Relaxed surfaces of SbIrS (P213)

Miller indices refer to the conventional cell with roughly a = 6.0 Å. A slab's termination, or an adsorbate's site, needn't be the most stable one. Unless it was free, the lattice is the bulk crystal's, which may come from another functional.

A (100) slab (12 Ir, 12 S and 12 Sb atoms), relaxed in r2SCAN+rVV10 with the first 16 atoms held:
36
Lattice="6.0524 0 0 0 6.0524 0 0 0 30.9339" pbc="T T F"
S 5.347 2.321 11.633
Sb 3.768 5.311 11.669
Sb 2.285 2.285 13.212
S 0.705 5.347 13.249
Ir 5.977 3.102 13.878
Ir 2.951 5.977 14.029
Sb 5.311 0.741 14.695
S 3.731 3.731 14.659
Sb 0.741 3.768 16.239
S 2.321 0.705 16.275
Ir 3.102 2.951 16.904
Ir 0.076 0.076 17.056
S 5.347 2.321 17.685
Sb 3.768 5.311 17.721
Sb 2.285 2.285 19.265
S 0.705 5.347 19.301
Sb 2.188 2.167 7.096
S 0.682 5.235 7.304
Ir 5.974 3.112 7.942
Ir 2.814 5.966 8.182
S 3.688 3.7 8.532
Sb 5.255 0.723 8.599
S 2.319 0.735 10.213
Sb 0.751 3.782 10.209
Ir 3.096 2.942 10.843
Ir 0.063 0.092 10.986
Ir 5.99 3.118 19.948
Ir 2.956 5.968 20.09
Sb 5.301 0.756 20.724
S 3.733 3.761 20.721
Sb 0.797 3.749 22.335
S 2.365 0.674 22.402
Ir 3.238 2.94 22.752
Ir 0.078 0.086 22.992
S 5.37 2.209 23.63
Sb 3.865 5.194 23.838
